Relaxed structures: P63/mmc Ti3Al(0001) on P-6m2 WC(10-10)

3 cells of Ti3Al(0001) on 10 of WC(10-10), with [11-20] along [0001]; the film is strained by −1.3% and −2.6% in the plane and +1.1% along its normal. The learned potential PET-MAD placed the film on the substrate, for up to three pairs of terminations. DFT then relaxed up to 6 Å on each side of the interface, with the rest of the substrate held and the rest of the film rigid, and the same atoms of each slab alone.

The interface (15 Al, 50 C, 45 Ti and 50 W atoms), relaxed in r2SCAN+rVV10:
160
Lattice="-5.6658 0 0 -2.8329 -14.5245 0 0 0 35.84" pbc="T T F"
W -5.668 -11.62 6.966
W -2.835 -11.62 6.966
W -5.668 -8.715 6.966
W -2.835 -8.715 6.966
W -5.668 -5.81 6.966
W -2.835 -5.81 6.966
W -5.668 -2.905 6.966
W -2.835 -2.905 6.966
W -2.835 0 6.966
W -0.002 0 6.966
C -7.086 -13.072 7.693
C -4.253 -13.072 7.693
C -7.086 -10.168 7.693
C -4.253 -10.168 7.693
C -4.253 -7.263 7.693
C -1.42 -7.263 7.693
C -4.253 -4.358 7.693
C -1.42 -4.358 7.693
C -4.253 -1.453 7.693
C -1.42 -1.453 7.693
W -5.667 -13.072 9.398
W -2.834 -13.072 9.398
W -5.667 -10.167 9.398
W -2.834 -10.167 9.398
W -5.667 -7.262 9.398
W -2.834 -7.262 9.398
W -5.667 -4.357 9.398
W -2.834 -4.357 9.398
W -5.667 -1.452 9.398
W -2.834 -1.452 9.398
C -7.087 -11.62 10.254
C -4.254 -11.62 10.254
C -7.087 -8.715 10.254
C -4.254 -8.715 10.254
C -4.254 -5.81 10.254
C -1.421 -5.81 10.254
C -4.254 -2.905 10.254
C -1.421 -2.905 10.254
C -4.254 0 10.254
C -1.421 0 10.254
W -5.666 -11.62 11.928
W -2.833 -11.62 11.928
W -5.666 -8.715 11.928
W -2.833 -8.715 11.928
W -5.666 -5.81 11.928
W -2.833 -5.81 11.928
W -5.666 -2.905 11.928
W -2.833 -2.905 11.928
W -2.833 0 11.928
W 0 0 11.928
C -7.082 -13.072 12.766
C -4.249 -13.072 12.766
C -7.082 -10.167 12.766
C -4.249 -10.167 12.766
C -4.249 -7.262 12.766
C -1.416 -7.262 12.766
C -4.249 -4.357 12.766
C -1.416 -4.357 12.766
C -4.249 -1.452 12.766
C -1.416 -1.452 12.766
W -5.666 -10.178 14.431
W -2.832 -10.178 14.431
W -5.665 -7.25 14.428
W -2.834 -7.25 14.428
W -5.665 -1.452 14.443
W -2.833 -1.452 14.443
W -5.666 -13.056 14.463
W -2.833 -13.056 14.463
W -5.665 -4.373 14.458
W -2.833 -4.373 14.458
C -7.082 -8.715 15.202
C -4.249 -8.711 15.204
C -7.082 -14.505 15.283
C -4.249 -14.502 15.277
C -7.082 -11.612 15.335
C -4.249 -11.61 15.328
C -4.249 -5.817 15.331
C -1.416 -5.818 15.32
C -4.249 -2.925 15.277
C -1.416 -2.926 15.266
W -5.665 -8.709 16.836
W -2.834 -8.709 16.836
W -5.662 -14.517 16.959
W -2.837 -14.517 16.959
W -5.668 -11.586 17.04
W -2.831 -11.586 17.04
W -5.668 -5.84 17.033
W -2.831 -5.84 17.033
W -5.671 -2.912 16.951
W -2.827 -2.912 16.951
C -1.416 -1.452 17.495
C -4.249 -1.456 17.554
C -4.249 -10.011 17.835
C -7.082 -7.396 17.825
C -4.25 -13.069 17.885
C -7.082 -13.011 17.93
C -7.082 -10.052 17.851
C -4.249 -7.388 17.855
C -4.249 -4.423 17.93
C -1.417 -4.351 17.865
Ti -5.656 -8.773 19.363
Ti -2.842 -8.774 19.364
Ti -5.652 -13.428 19.549
Ti -2.847 -13.428 19.549
Al -4.249 -11.145 19.53
Al -1.416 -6.306 19.526
Ti -5.724 -3.969 19.532
Ti -2.774 -3.969 19.532
Ti -1.417 -1.521 19.468
Ti -7.083 -11.236 19.614
Ti -4.249 -6.159 19.565
Al -4.249 -1.454 19.574
Ti -4.249 -12.744 21.846
Ti -5.626 -10.374 21.813
Ti -2.871 -10.374 21.813
Ti -7.081 -7.982 21.835
Al -4.249 -7.94 21.803
Ti -5.719 -5.559 21.826
Ti -2.778 -5.561 21.826
Ti -4.249 -3.103 21.81
Al -1.416 -3.105 21.849
Ti -5.641 -0.692 21.814
Ti -2.856 -0.691 21.815
Al -7.082 -12.787 21.893
Ti -5.692 -13.56 24.16
Ti -2.807 -13.562 24.16
Ti -7.082 -11.183 24.16
Al -4.249 -11.163 24.159
Ti -5.64 -8.721 24.16
Ti -2.859 -8.718 24.16
Ti -4.249 -6.342 24.16
Al -1.416 -6.322 24.159
Ti -5.691 -3.877 24.16
Ti -2.807 -3.879 24.16
Al -4.249 -1.48 24.159
Ti -1.416 -1.5 24.16
Al -7.08 -12.78 26.463
Ti -4.244 -12.775 26.52
Ti -5.637 -10.378 26.515
Ti -2.855 -10.38 26.516
Ti -7.077 -7.934 26.52
Al -4.247 -7.938 26.463
Ti -5.688 -5.539 26.516
Ti -2.804 -5.537 26.515
Ti -4.244 -3.092 26.52
Al -1.414 -3.097 26.463
Ti -5.637 -0.695 26.515
Ti -2.855 -0.697 26.516
Ti -5.747 -13.537 28.771
Ti -2.758 -13.539 28.766
Ti -7.085 -11.24 28.766
Ti -5.59 -8.698 28.766
Ti -2.914 -8.696 28.771
Ti -4.252 -6.399 28.766
Ti -5.747 -3.854 28.771
Ti -2.758 -3.856 28.766
Ti -1.419 -1.557 28.766
Al -4.252 -11.165 28.877
Al -1.419 -6.323 28.877
Al -4.252 -1.482 28.877

The strained slab of P63/mmc Ti3Al(0001) alone (15 Al and 45 Ti atoms), relaxed in r2SCAN+rVV10:
60
Lattice="-5.6658 0 0 -2.8329 -14.5245 0 0 0 23.04" pbc="T T F"
Al -4.252 -11.161 6.808
Al -1.42 -6.319 6.808
Al -4.252 -1.478 6.808
Ti -5.717 -13.552 6.906
Ti -2.79 -13.554 6.907
Ti -7.084 -11.181 6.931
Ti -5.622 -8.712 6.907
Ti -2.884 -8.711 6.906
Ti -4.251 -6.34 6.931
Ti -5.717 -3.869 6.906
Ti -2.789 -3.871 6.907
Ti -1.417 -1.498 6.931
Al -7.086 -12.782 9.198
Ti -4.253 -12.775 9.156
Ti -5.636 -10.385 9.16
Ti -2.868 -10.384 9.16
Ti -7.086 -7.934 9.156
Al -4.253 -7.941 9.198
Ti -5.701 -5.543 9.16
Ti -2.803 -5.544 9.16
Ti -4.253 -3.092 9.155
Al -1.42 -3.099 9.198
Ti -5.636 -0.702 9.16
Ti -2.868 -0.701 9.16
Ti -5.695 -13.559 11.519
Ti -2.811 -13.561 11.518
Ti -7.085 -11.182 11.518
Al -4.252 -11.162 11.518
Ti -5.643 -8.72 11.518
Ti -2.862 -8.717 11.519
Ti -4.252 -6.341 11.518
Al -1.419 -6.32 11.518
Ti -5.695 -3.876 11.519
Ti -2.811 -3.878 11.518
Al -4.252 -1.479 11.518
Ti -1.419 -1.499 11.518
Al -7.083 -12.779 13.821
Al -4.25 -7.937 13.821
Al -1.417 -3.096 13.821
Ti -4.248 -12.774 13.878
Ti -5.64 -10.377 13.873
Ti -2.858 -10.379 13.875
Ti -7.08 -7.933 13.878
Ti -5.691 -5.538 13.875
Ti -2.807 -5.536 13.873
Ti -4.248 -3.091 13.878
Ti -5.64 -0.694 13.873
Ti -2.858 -0.696 13.875
Ti -5.75 -13.536 16.129
Ti -2.761 -13.538 16.125
Ti -7.088 -11.239 16.125
Ti -5.594 -8.697 16.125
Ti -2.917 -8.695 16.129
Ti -4.255 -6.398 16.125
Ti -5.75 -3.853 16.129
Ti -2.761 -3.855 16.125
Ti -1.422 -1.556 16.125
Al -4.255 -11.164 16.235
Al -1.422 -6.322 16.235
Al -4.255 -1.481 16.235
